Relaxed structures: Fm-3m SrS(100) on Ibam SiSe2(010)

2 cells of SrS(100) on 1 of SiSe2(010), with [010] along [001]; the film is strained by −0.3% and −2.9% in the plane and +0.8% along its normal. The learned potential PET-MAD placed the film on the substrate, for up to three pairs of terminations. DFT then relaxed up to 6 Å on each side of the interface, with the rest of the substrate held and the rest of the film rigid, and the same atoms of each slab alone.

The interface (12 S, 16 Se, 8 Si and 12 Sr atoms), relaxed in r2SCAN+rVV10:
48
Lattice="5.8508 0 0 0 6.0077 0 0 0 50.4" pbc="T T F"
Se 2.925 1.771 7.559
Se 5.848 4.267 7.569
Si 1.46 3.014 8.785
Si 4.387 3.014 8.789
Se 0 1.739 9.989
Se 2.922 4.278 9.998
Se 2.925 1.283 12.452
Se 0 4.725 12.452
Si 1.463 0 13.648
Si 4.388 0 13.648
Se 0 1.283 14.845
Se 2.925 4.725 14.845
Se 2.925 1.721 17.273
Se 0 4.287 17.273
Si 1.463 3.004 18.469
Si 4.388 3.004 18.469
Se 0 1.721 19.665
Se 2.925 4.287 19.665
Se 2.936 1.272 22.095
Se 0.01 4.73 22.09
Si 1.472 6.004 23.29
Si 4.398 6.003 23.29
Se 0.009 1.33 24.429
Se 2.935 4.667 24.424
S 2.919 1.486 27.667
Sr 5.845 1.459 27.748
Sr 2.919 4.486 27.747
S 5.845 4.461 27.665
Sr 2.919 1.474 30.699
S 5.844 1.466 30.72
S 2.919 4.478 30.72
Sr 5.844 4.47 30.698
S 2.918 1.47 33.733
Sr 5.843 1.47 33.733
Sr 2.918 4.473 33.733
S 5.843 4.473 33.733
Sr 2.918 1.47 36.768
S 5.843 1.47 36.768
S 2.918 4.473 36.768
Sr 5.843 4.473 36.768
S 2.923 1.473 39.787
Sr 5.847 1.473 39.804
Sr 2.922 4.476 39.804
S 5.848 4.477 39.787
Sr 2.922 1.471 42.762
S 5.848 1.472 42.807
S 2.922 4.476 42.807
Sr 5.847 4.475 42.762

The strained slab of Fm-3m SrS(100) alone (12 S and 12 Sr atoms), relaxed in r2SCAN+rVV10:
24
Lattice="5.8508 0 0 0 6.0077 0 0 0 28.8" pbc="T T F"
S 2.917 1.468 6.841
S 5.842 4.472 6.843
Sr 5.841 1.466 6.889
Sr 2.915 4.471 6.889
Sr 2.916 1.468 9.847
Sr 5.841 4.469 9.847
S 5.84 1.468 9.865
S 2.916 4.473 9.865
S 2.914 1.466 12.885
Sr 5.84 1.466 12.885
Sr 2.914 4.47 12.885
S 5.84 4.47 12.885
Sr 2.914 1.466 15.92
S 5.84 1.466 15.92
S 2.914 4.47 15.92
Sr 5.84 4.47 15.92
S 2.919 1.47 18.939
S 5.845 4.473 18.939
Sr 5.844 1.469 18.956
Sr 2.918 4.473 18.956
Sr 2.918 1.467 21.914
Sr 5.844 4.471 21.914
S 5.844 1.468 21.959
S 2.919 4.472 21.959
